Relaxed point defects in Ag2MgGeO4 (I-4)

Each is one defect in a periodic cell, named by the atoms that it adds and removes. Nearby atoms may have rearranged, and its site needn't be the most stable one. Unless it was free, the lattice is the bulk crystal's, which may come from another functional.

One interstitial Cu atom (Ag16CuGe8Mg8O32, charge +2, atomic moments summing to 1 μB), loosely relaxed in HSE06:
65
Lattice="-10.1082 0 0 0 -10.1082 0 -5.0541 -5.0541 8.5989" pbc="T T T"
Mg -7.556 -2.516 0.014
Ag -10.065 -10.084 0.067
Mg -7.472 -7.539 0.078
O -3.347 -8.936 1.086
O -3.442 -4.002 1.074
O -8.373 -3.873 1.131
O -1.769 -1.252 1.071
O -6.736 -1.163 1.131
O -8.329 -8.87 1.197
O -1.641 -6.268 1.153
O -6.566 -6.14 1.241
Cu -4.956 -5.126 1.329
Ag -10.11 -2.474 1.977
Ge -2.528 -10.14 2.091
Ag -10.077 -7.629 2.131
Ge -2.425 -5.058 2.136
Ge -7.575 -10.125 2.181
Ge -7.596 -5.004 2.215
Ag -5.019 -7.907 2.252
Ag -5.138 -2.364 2.358
O -3.862 -5.788 2.95
O -8.77 -10.998 3.143
O -11.452 -9.314 3.102
O -3.705 -10.915 3.162
O -8.749 -5.89 3.177
O -11.455 -4.165 3.16
O -6.325 -4.196 3.158
O -6.436 -9.348 3.295
Mg -10.128 -10.151 4.226
Ag -2.543 -7.602 4.184
Ag -12.65 -12.596 4.336
Ag -7.547 -7.545 4.345
Mg -10.109 -5.028 4.263
Ag -7.555 -12.562 4.403
Mg -5.005 -10.114 4.355
Mg -5.02 -5.022 4.375
O -11.037 -6.351 5.333
O -10.897 -11.474 5.445
O -9.364 -8.755 5.361
O -4.188 -8.715 5.424
O -5.845 -6.387 5.444
O -9.236 -3.753 5.421
O -5.791 -11.467 5.492
O -4.153 -3.711 5.491
Ag -7.471 -10.022 6.192
Ge -10.138 -7.482 6.327
Ge -10.102 -12.721 6.43
Ag -12.776 -10.166 6.363
Ge -4.976 -12.648 6.529
Ge -5.044 -7.572 6.479
Ag -7.507 -5.027 6.464
Ag -12.649 -5.06 6.61
O -8.92 -6.73 7.349
O -6.256 -8.433 7.443
O -11.271 -8.344 7.419
O -11.269 -13.479 7.498
O -6.19 -13.469 7.509
O -8.94 -11.827 7.469
Ag -10.103 -10.076 7.503
O -13.991 -6.765 7.529
O -13.915 -11.811 7.564
Mg -7.66 -7.625 8.526
Mg -7.549 -12.631 8.594
Ag -15.146 -10.069 8.581
Ag -10.092 -5.119 8.568

One interstitial Cu atom (Ag16CuGe8Mg8O32, charge +1), relaxed in HSE06:
65
Lattice="-10.1082 0 0 0 -10.1082 0 -5.0541 -5.0541 8.5989" pbc="T T T"
Mg -2.586 -2.565 0.021
Mg -7.578 -2.509 0.11
O -3.381 -8.885 1.021
O -1.76 -6.275 1.024
O -1.804 -1.12 1.03
O -8.371 -8.918 1.125
O -6.749 -6.27 1.071
O -8.381 -3.936 1.184
O -3.411 -3.887 1.188
O -6.739 -1.183 1.26
Ag -10.126 -7.551 2.009
Ag -5.033 -7.575 1.991
Cu -10.026 -4.083 1.979
Ag -10.065 -1.585 2.012
Ge -2.57 -10.024 2.084
Ge -2.607 -5.164 2.095
Ge -7.498 -10.005 2.208
Ge -7.516 -5.163 2.186
Ag -5.045 -2.512 2.271
O -11.426 -9.244 3.07
O -11.447 -4.397 3.114
O -3.703 -10.843 3.15
O -6.326 -9.134 3.188
O -8.755 -5.959 3.182
O -3.711 -5.991 3.176
O -6.359 -4.312 3.185
O -8.637 -10.763 3.344
Ag -2.499 -2.523 4.12
Ag -7.606 -2.591 4.247
Mg -10.149 -10.012 4.34
Mg -5.012 -10.022 4.305
Ag -12.643 -7.661 4.339
Mg -5.02 -5.132 4.31
Mg -10.119 -5.189 4.389
Ag -7.573 -7.587 4.469
O -10.982 -11.458 5.338
O -5.852 -11.454 5.305
O -4.162 -3.721 5.32
O -9.317 -3.737 5.363
O -4.202 -8.766 5.545
O -9.33 -8.737 5.512
O -11.026 -6.43 5.523
O -5.849 -6.387 5.52
Ge -5.034 -12.655 6.303
Ag -7.576 -10.131 6.311
Ge -10.144 -12.641 6.355
Ag -7.65 -5.096 6.421
Ag -12.574 -10.11 6.458
Ge -10.165 -7.583 6.548
Ge -5.052 -7.581 6.542
Ag -12.702 -5.082 6.483
O -6.262 -13.456 7.299
O -8.941 -11.799 7.336
O -11.311 -13.463 7.392
O -13.977 -11.864 7.381
O -6.283 -8.426 7.494
O -8.97 -6.735 7.525
O -11.32 -8.423 7.583
O -14.02 -6.762 7.618
Ag -5.183 -10.268 8.208
Ag -5.007 -14.966 8.407
Mg -7.607 -12.648 8.447
Mg -12.636 -12.655 8.539
Ag -10.063 -10.169 8.527
Ag -10.2 -15.139 8.569

One interstitial Cu atom (Ag16CuGe8Mg8O32, atomic moments summing to 0.5 μB), loosely relaxed in HSE06:
65
Lattice="-10.1082 0 0 0 -10.1082 0 -5.0541 -5.0541 8.5989" pbc="T T T"
Mg -2.595 -2.565 0.03
Mg -7.575 -2.507 0.129
O -3.378 -8.888 0.993
O -1.781 -6.277 1.01
O -1.801 -1.125 1.035
O -8.352 -8.915 1.114
O -6.752 -6.274 1.063
O -8.377 -3.942 1.19
O -3.424 -3.888 1.191
O -6.737 -1.185 1.281
Ag -5.025 -7.578 1.997
Ag -10.118 -7.545 1.985
Cu -10.031 -4.099 1.968
Ag -10.049 -1.618 2.017
Ge -2.568 -10.016 2.07
Ge -2.62 -5.17 2.092
Ge -7.49 -9.994 2.215
Ge -7.512 -5.172 2.187
Ag -5.039 -2.51 2.307
O -11.421 -9.226 3.047
O -11.454 -4.413 3.107
O -3.698 -10.818 3.151
O -6.32 -9.119 3.195
O -8.759 -5.965 3.18
O -3.712 -6.004 3.181
O -6.359 -4.326 3.195
O -8.637 -10.735 3.351
Ag -2.507 -2.528 4.109
Ag -7.6 -2.581 4.243
Mg -10.157 -9.994 4.327
Mg -5.007 -10.008 4.311
Mg -5.018 -5.144 4.316
Ag -12.645 -7.679 4.356
Mg -10.128 -5.195 4.381
Ag -7.575 -7.586 4.486
O -10.984 -11.456 5.302
O -5.842 -11.457 5.285
O -9.32 -3.735 5.333
O -4.156 -3.73 5.31
O -9.345 -8.734 5.515
O -11.03 -6.427 5.528
O -5.842 -6.389 5.537
O -4.205 -8.768 5.568
Ge -5.027 -12.657 6.286
Ge -10.146 -12.635 6.322
Ag -7.566 -10.113 6.318
Ag -7.652 -5.092 6.427
Ag -12.558 -10.109 6.479
Ag -12.706 -5.084 6.515
Ge -10.172 -7.58 6.556
Ge -5.05 -7.581 6.567
O -6.259 -13.447 7.287
O -8.937 -11.795 7.299
O -11.304 -13.453 7.373
O -13.965 -11.867 7.361
O -6.285 -8.426 7.514
O -8.971 -6.734 7.527
O -11.323 -8.417 7.597
O -14.02 -6.762 7.644
Ag -5.188 -10.292 8.222
Ag -5.031 -14.964 8.439
Mg -7.614 -12.644 8.422
Mg -12.628 -12.655 8.523
Ag -10.065 -10.183 8.527
Ag -10.215 -15.141 8.573

One interstitial Cu atom (Ag16CuGe8Mg8O32, charge +3), relaxed in HSE06:
65
Lattice="-10.1082 0 0 0 -10.1082 0 -5.0541 -5.0541 8.5989" pbc="T T T"
Ag -10.073 -10.088 0.048
Mg -7.565 -2.521 0.025
Ag -5.046 -0.066 0.001
Mg -7.484 -7.556 0.077
O -3.45 -4.035 1.043
O -3.327 -8.94 1.078
O -8.388 -3.891 1.12
O -1.745 -1.255 1.096
O -6.744 -1.176 1.144
O -8.345 -8.879 1.197
O -1.625 -6.267 1.158
O -6.54 -6.114 1.205
Cu -4.957 -5.113 1.265
Ag -10.098 -2.483 1.98
Ge -2.509 -10.131 2.1
Ag -10.071 -7.637 2.147
Ge -2.436 -5.076 2.14
Ge -7.59 -10.133 2.184
Ag -5.029 -7.92 2.204
Ge -7.585 -4.998 2.208
Ag -5.119 -2.353 2.365
O -3.867 -5.811 2.947
O -11.452 -9.298 3.132
O -6.315 -4.18 3.136
O -8.78 -11.005 3.158
O -3.686 -10.915 3.168
O -8.716 -5.895 3.189
O -11.481 -4.171 3.173
O -6.451 -9.337 3.287
Ag -2.584 -7.569 4.149
Mg -10.132 -10.155 4.241
Mg -10.106 -5.038 4.25
Ag -12.622 -12.569 4.331
Mg -5.006 -10.103 4.332
Ag -7.564 -7.574 4.333
Ag -7.536 -12.576 4.398
Mg -5.025 -5.018 4.362
O -11.007 -6.401 5.312
O -4.2 -8.685 5.391
O -5.871 -6.374 5.434
O -9.257 -3.727 5.403
O -5.78 -11.465 5.474
O -10.92 -11.41 5.538
O -9.347 -8.843 5.486
O -4.142 -3.707 5.471
Ag -7.4 -10.019 6.199
Ge -10.111 -7.479 6.349
Ge -10.13 -12.732 6.435
Ag -12.884 -10.118 6.433
Ge -4.973 -12.653 6.513
Ge -5.045 -7.547 6.464
Ag -7.51 -5.013 6.451
Ag -12.649 -5.064 6.575
O -11.238 -8.396 7.44
O -6.238 -8.409 7.449
O -8.915 -6.716 7.374
O -11.273 -13.503 7.509
O -6.203 -13.459 7.489
O -8.982 -11.791 7.479
Ag -10.109 -10.089 7.489
O -13.963 -6.759 7.5
O -13.915 -11.823 7.559
Mg -7.638 -7.609 8.534
Mg -7.542 -12.623 8.598
Ag -5.057 -10.075 8.581
